Relaxed structures: P42/nmc HfO2(101) on R-3m Bi2Te2Se(0001)

2 cells of HfO2(101) on 3 of Bi2Te2Se(0001), with [1-1-1] along [10-10]; the film is strained by +4.6% and +3.1% in the plane and −3.5% along its normal. The learned potential PET-MAD placed the film on the substrate, for up to three pairs of terminations. DFT then relaxed up to 6 Å on each side of the interface, with the rest of the substrate held and the rest of the film rigid, and the same atoms of each slab alone.

The interface (18 Bi, 28 Hf, 56 O, 9 Se and 18 Te atoms), relaxed in r2SCAN+rVV10:
129
Lattice="0 7.4588 0 -6.4595 -3.7294 0 0 0 64" pbc="T T F"
Te -6.451 -3.725 7.575
Te -4.298 0.005 7.575
Te -2.145 3.734 7.575
Bi -4.3 -2.481 9.33
Bi -6.453 1.248 9.33
Bi -2.147 1.248 9.33
Se -6.455 -1.24 11.181
Se -2.148 -1.24 11.181
Se -4.302 2.49 11.181
Bi -4.306 0 13.018
Bi 0 0 13.018
Bi -2.153 3.729 13.018
Te -4.306 -2.486 14.777
Te -2.153 1.243 14.777
Te 0 4.973 14.777
Te -2.153 -1.243 17.881
Te -4.306 2.486 17.881
Te 0 2.486 17.881
Bi -4.306 0 19.64
Bi 0 0 19.64
Bi -2.153 3.729 19.64
Se -4.306 -2.486 21.486
Se -2.153 1.243 21.486
Se 0 4.973 21.486
Bi -2.153 -1.243 23.333
Bi -4.306 2.486 23.333
Bi 0 2.486 23.333
Te -4.306 0 25.091
Te 0 0 25.091
Te -2.153 3.729 25.091
Te -4.306 -2.486 28.196
Te -2.153 1.243 28.196
Te 0 4.972 28.196
Bi -2.153 -1.243 29.954
Bi -4.306 2.486 29.954
Bi 0 2.486 29.954
Se -0.081 0.02 31.783
Se -4.27 0.058 31.789
Se -2.111 3.66 31.805
Bi -6.457 1.247 33.637
Bi -2.161 1.217 33.646
Bi -4.258 4.948 33.619
Te -6.374 -1.239 35.303
Te -4.348 2.562 35.409
Te -2.177 6.119 35.416
O -0.831 0.194 37.567
O -4.119 0.721 37.847
O -4.372 -2.266 38.014
O -1.191 3.093 38.127
Hf -5.522 -0.596 38.468
Hf -2.277 1.18 38.606
Hf -5.667 3.406 38.679
Hf -2.354 4.764 38.746
O -0.253 5.336 39.056
O -3.567 3.082 39.151
O -2.652 -0.755 39.498
O -6.359 -2.416 39.598
O -5.235 -0.149 40.393
O -2.261 1.46 40.688
O -2.114 4.532 40.795
O -5.457 2.952 40.893
Hf -3.451 2.972 41.346
Hf -0.089 4.882 41.316
Hf -3.314 -0.6 41.438
Hf -0.131 1.142 41.568
O -4.485 -2.262 41.926
O -1.277 -0.516 41.998
O -4.196 1.069 42.279
O -0.707 2.95 42.27
O -3.338 3.252 43.384
O -0.108 5.117 43.384
O -6.311 -2.791 43.704
O -3.081 -0.926 43.704
Hf -4.274 4.87 44.178
Hf -1.044 6.735 44.178
Hf -4.295 1.183 44.308
Hf -1.066 3.047 44.308
O -5.493 -0.475 44.789
O -2.263 1.39 44.789
O -5.233 2.801 45.101
O -2.004 4.665 45.101
O -4.383 -2.396 46.212
O -1.154 -0.531 46.212
O -4.127 0.884 46.532
O -0.897 2.749 46.532
Hf -5.319 -0.778 47.005
Hf -2.09 1.087 47.005
Hf -5.341 2.993 47.136
Hf -2.111 4.858 47.136
O -3.308 3.201 47.617
O -0.079 5.065 47.617
O -6.279 -2.848 47.929
O -3.049 -0.983 47.929
O -5.429 -0.586 49.04
O -2.199 1.279 49.04
O -5.172 2.695 49.359
O -1.942 4.56 49.359
Hf -6.365 1.032 49.833
Hf -3.135 2.897 49.833
Hf -6.386 -2.655 49.964
Hf -3.156 -0.79 49.964
O -4.354 -2.447 50.445
O -1.124 -0.583 50.445
O -4.094 0.828 50.757
O -0.865 2.692 50.757
O -3.403 3.008 51.864
O -0.173 4.873 51.864
O -6.146 -2.94 52.178
O -2.916 -1.075 52.178
Hf -4.086 4.754 52.662
Hf -0.856 6.619 52.662
Hf -4.013 1.087 52.805
Hf -0.783 2.951 52.805
O -5.231 -0.6 53.273
O -2.001 1.265 53.273
O -5.304 2.45 53.642
O -2.075 4.315 53.642
O -4.565 4.743 54.627
O -1.336 6.607 54.627
O -3.824 0.701 54.971
O -0.594 2.566 54.971
Hf -4.978 -0.873 55.441
Hf -1.748 0.992 55.441
Hf -5.179 2.818 55.633
Hf -1.949 4.683 55.633
O -6.305 1.07 56.112
O -3.075 2.934 56.112
O -3.247 -1.453 56.441
O -0.018 0.411 56.441

The strained slab of P42/nmc HfO2(101) alone (28 Hf and 56 O atoms), relaxed in r2SCAN+rVV10:
84
Lattice="0 7.4588 0 -6.4595 -3.7294 0 0 0 32" pbc="T T F"
O -0.865 0.18 6.613
O -4.341 -2.318 6.821
O -4.227 0.853 6.763
O -1.074 3.134 7.078
Hf -5.413 -0.648 7.452
Hf -2.346 1.188 7.496
Hf -5.655 3.402 7.658
Hf -2.349 4.765 7.712
O -3.525 3.096 8.114
O -0.355 5.464 8.143
O -2.874 -0.758 8.376
O -6.159 -2.395 8.601
O -5.26 -0.076 9.377
O -2.2 1.428 9.55
O -2.175 4.597 9.773
O -5.387 2.945 9.899
Hf -3.371 2.921 10.317
Hf -0.13 4.937 10.264
Hf -3.324 -0.616 10.394
Hf -0.112 1.152 10.536
O -4.517 -2.195 10.945
O -1.267 -0.522 10.929
O -0.803 2.94 11.212
O -4.082 1.073 11.257
O -3.329 3.257 12.349
O -0.1 5.121 12.349
O -6.302 -2.786 12.669
O -3.072 -0.922 12.669
Hf -4.266 4.875 13.142
Hf -1.036 6.739 13.142
Hf -4.287 1.187 13.273
Hf -1.057 3.052 13.273
O -5.484 -0.47 13.754
O -2.254 1.395 13.754
O -5.225 2.805 14.066
O -1.995 4.67 14.066
O -4.375 -2.392 15.177
O -1.145 -0.527 15.177
O -4.118 0.889 15.497
O -0.888 2.754 15.497
Hf -5.311 -0.774 15.97
Hf -2.081 1.091 15.97
Hf -5.332 2.998 16.101
Hf -2.102 4.862 16.101
O -3.299 3.205 16.582
O -0.07 5.07 16.582
O -6.27 -2.843 16.894
O -3.04 -0.978 16.894
O -5.42 -0.581 18.005
O -2.19 1.284 18.005
O -5.163 2.7 18.324
O -1.933 4.564 18.324
Hf -6.356 1.037 18.798
Hf -3.126 2.902 18.798
Hf -6.378 -2.65 18.928
Hf -3.148 -0.786 18.928
O -4.345 -2.443 19.41
O -1.115 -0.578 19.41
O -4.086 0.832 19.721
O -0.856 2.697 19.721
O -3.394 3.012 20.829
O -0.165 4.877 20.829
O -6.137 -2.936 21.143
O -2.907 -1.071 21.143
Hf -4.077 4.759 21.627
Hf -0.847 6.623 21.627
Hf -4.004 1.091 21.77
Hf -0.774 2.956 21.77
O -5.222 -0.595 22.238
O -1.992 1.269 22.238
O -5.296 2.455 22.607
O -2.066 4.319 22.607
O -4.557 4.747 23.592
O -1.327 6.612 23.592
O -3.815 0.706 23.936
O -0.585 2.57 23.936
Hf -4.969 -0.868 24.406
Hf -1.739 0.996 24.406
Hf -5.17 2.823 24.598
Hf -1.94 4.688 24.598
O -6.296 1.074 25.077
O -3.066 2.939 25.077
O -3.239 -1.449 25.406
O -0.009 0.416 25.406
